Relaxed crystal structures

CaGe2 (I41/amd), relaxed in PBEsol:
{"group": "I4_1/amd", "origin": 1, "cell": {"a": 4.409, "c": 14.119}, "sites": [["Ca", "4a", 0, 0, 0], ["Ge", "8e", 0, 0, 0.4149]]}
